Relaxed structures: Ce(001) on LiF(110) (rock salt structure)

The metal film is strained to fit the substrate, and the learned potential PET-MAD placed it. DFT then relaxed the substrate's upper half and the film's two nearest planes, with the rest of the film rigid.

The interface (24 Ce, 36 F and 36 Li atoms), relaxed in r2SCAN+rVV10:
96
Lattice="2.8095 3.9732 0 -11.238 7.9465 0 0 0 27.4973" pbc="T T F"
F -0.003 1.988 5.5
F -5.622 5.961 5.5
F -2.813 5.961 5.5
F -0.003 5.961 5.5
F -8.432 9.934 5.5
F -5.622 9.934 5.5
Li -2.81 3.967 5.62
Li -0.001 3.967 5.62
Li -8.429 7.94 5.62
Li -5.62 7.94 5.62
Li -2.81 7.94 5.62
Li -8.429 11.913 5.62
Li -1.409 1.984 6.802
Li 1.401 1.984 6.802
Li -7.028 5.957 6.802
Li -4.218 5.957 6.802
Li -1.409 5.957 6.802
Li -7.028 9.931 6.802
F -4.217 3.974 6.854
F -1.407 3.974 6.854
F 1.402 3.974 6.854
F -9.836 7.948 6.854
F -7.026 7.948 6.854
F -4.217 7.948 6.854
Li 0 0 8.313
F -2.81 1.987 8.313
F 0 1.987 8.313
Li -5.619 3.973 8.313
Li -2.809 3.973 8.313
Li 0 3.973 8.313
F -8.428 5.96 8.313
F -5.619 5.96 8.313
F -2.809 5.96 8.313
Li -8.429 7.947 8.313
Li -5.619 7.947 8.313
F -8.428 9.933 8.313
Li -1.42 1.956 9.667
F -1.413 3.943 9.697
F 1.4 3.946 9.71
F -4.215 3.965 9.682
Li -1.419 5.949 9.666
Li -7.01 5.983 9.656
Li -4.21 5.972 9.684
F -9.837 7.949 9.711
F -7.018 7.971 9.707
F -4.203 7.975 9.693
Li -9.84 9.918 9.675
Li -7.02 9.945 9.665
F -0.003 1.923 11.135
Li -2.832 3.913 11.105
Li -0.031 3.901 11.123
F -2.828 5.942 11.111
F -0.014 5.876 11.096
F -8.428 6.035 11.111
F -5.585 6.032 11.12
Li -5.574 8.013 11.148
F -8.434 9.938 11.148
Li 2.789 3.947 11.172
Li -5.588 3.994 11.154
Li -8.432 7.991 11.169
Li -7.017 6.099 12.337
Li -1.406 1.887 12.401
F -4.16 3.906 12.409
Li -1.47 5.811 12.37
F -4.157 8.106 12.437
Li -7 9.997 12.424
F -1.425 3.834 12.476
F 1.316 3.88 12.541
Li -4.22 6.022 12.475
F -6.984 8.047 12.507
Li -9.798 9.881 12.48
F -9.884 7.949 12.56
Ce -3.12 3.481 14.7
Ce 0.185 4.005 14.828
Ce -3.772 8.541 14.966
Ce -6.576 8.114 15.064
Ce -10.322 7.902 15.227
Ce -3.123 5.954 15.707
Ce -0.633 1.466 17.109
Ce -0.958 4.694 17.098
Ce -8.611 10.134 17.058
Ce -8.175 6.673 17.36
Ce -5.1 7.225 17.373
Ce -4.511 4.103 17.598
Ce -2.65 2.689 19.584
Ce 0.628 3.352 19.584
Ce -6.396 5.338 19.584
Ce -3.118 6 19.584
Ce -10.142 7.987 19.584
Ce -6.864 8.649 19.584
Ce -0.777 1.365 21.895
Ce -4.523 4.014 21.895
Ce -1.245 4.676 21.895
Ce -8.269 6.663 21.895
Ce -4.991 7.325 21.895
Ce -8.737 9.974 21.895

The strained film alone (24 Ce atoms), relaxed in r2SCAN+rVV10:
24
Lattice="2.8095 3.9732 0 -11.238 7.9465 0 0 0 27.4973" pbc="T T F"
Ce -2.392 2.714 15.097
Ce 0.335 3.303 15.114
Ce -6.62 5.083 15.065
Ce -3.241 6.325 15.069
Ce -10.053 7.657 15.072
Ce -6.668 8.928 15.051
Ce -4.461 4.093 17.308
Ce -1.279 4.743 17.341
Ce -8.783 9.909 17.328
Ce -0.758 1.277 17.352
Ce -8.227 6.706 17.394
Ce -5.056 7.284 17.385
Ce -2.65 2.689 19.584
Ce 0.628 3.352 19.584
Ce -6.396 5.338 19.584
Ce -3.118 6 19.584
Ce -10.142 7.987 19.584
Ce -6.864 8.649 19.584
Ce -0.777 1.365 21.895
Ce -4.523 4.014 21.895
Ce -1.245 4.676 21.895
Ce -8.269 6.663 21.895
Ce -4.991 7.325 21.895
Ce -8.737 9.974 21.895

The substrate's slab alone (36 F and 36 Li atoms), relaxed in r2SCAN+rVV10:
72
Lattice="2.8095 3.9732 0 -11.238 7.9465 0 0 0 27.4973" pbc="T T F"
F -0.003 1.988 5.5
F -5.622 5.961 5.5
F -2.813 5.961 5.5
F -0.003 5.961 5.5
F -8.432 9.934 5.5
F -5.622 9.934 5.5
Li -2.81 3.967 5.62
Li -0.001 3.967 5.62
Li -8.429 7.94 5.62
Li -5.62 7.94 5.62
Li -2.81 7.94 5.62
Li -8.429 11.913 5.62
Li -1.409 1.984 6.802
Li 1.401 1.984 6.802
Li -7.028 5.957 6.802
Li -4.218 5.957 6.802
Li -1.409 5.957 6.802
Li -7.028 9.931 6.802
F -4.217 3.974 6.854
F -1.407 3.974 6.854
F 1.402 3.974 6.854
F -9.836 7.948 6.854
F -7.026 7.948 6.854
F -4.217 7.948 6.854
Li 0 0 8.313
F -2.81 1.987 8.313
F 0 1.987 8.313
Li -5.619 3.973 8.313
Li -2.809 3.973 8.313
Li 0 3.973 8.313
F -8.428 5.96 8.313
F -5.619 5.96 8.313
F -2.809 5.96 8.313
Li -8.429 7.947 8.313
Li -5.619 7.947 8.313
F -8.428 9.933 8.313
Li -1.407 1.987 9.657
Li 1.403 1.987 9.657
F -4.216 3.973 9.681
F -1.407 3.973 9.681
F 1.403 3.973 9.681
Li -7.026 5.96 9.657
Li -4.216 5.96 9.657
Li -1.407 5.96 9.657
F -9.835 7.947 9.681
F -7.026 7.947 9.681
F -4.216 7.947 9.681
Li -7.026 9.933 9.657
F -0.003 1.987 11.12
F -5.622 5.96 11.12
F -2.812 5.96 11.12
F -0.003 5.96 11.12
F -8.431 9.933 11.12
F -5.622 9.933 11.12
Li -2.813 3.973 11.184
Li -0.003 3.973 11.184
Li 2.807 3.973 11.184
Li -8.431 7.946 11.184
Li -5.622 7.946 11.184
Li -2.813 7.946 11.184
Li -1.408 1.986 12.353
Li 1.401 1.986 12.353
Li -7.027 5.959 12.353
Li -4.218 5.959 12.353
Li -1.408 5.959 12.353
Li -7.027 9.932 12.353
F -4.218 3.973 12.469
F -1.408 3.973 12.469
F 1.401 3.973 12.469
F -9.837 7.946 12.469
F -7.027 7.946 12.469
F -4.218 7.946 12.469

The strained film alone (24 Ce atoms), relaxed in r2SCAN+rVV10:
24
Lattice="2.8095 3.9732 0 -11.238 7.9465 0 0 0 27.4973" pbc="T T F"
Ce -2.91 2.539 14.915
Ce 0.917 3.482 14.911
Ce -6.645 5.185 14.91
Ce -2.84 6.135 14.913
Ce -10.411 7.825 14.918
Ce -6.588 8.769 14.912
Ce -0.747 1.44 17.179
Ce -4.493 4.092 17.186
Ce -1.264 4.585 17.205
Ce -8.239 6.735 17.177
Ce -5.012 7.233 17.204
Ce -8.755 9.88 17.215
Ce -2.647 2.688 19.433
Ce 0.631 3.35 19.433
Ce -6.393 5.337 19.433
Ce -3.115 5.999 19.433
Ce -10.139 7.986 19.433
Ce -6.861 8.648 19.433
Ce -0.774 1.364 21.743
Ce -4.52 4.012 21.743
Ce -1.242 4.675 21.743
Ce -8.266 6.661 21.743
Ce -4.988 7.324 21.743
Ce -8.734 9.972 21.743
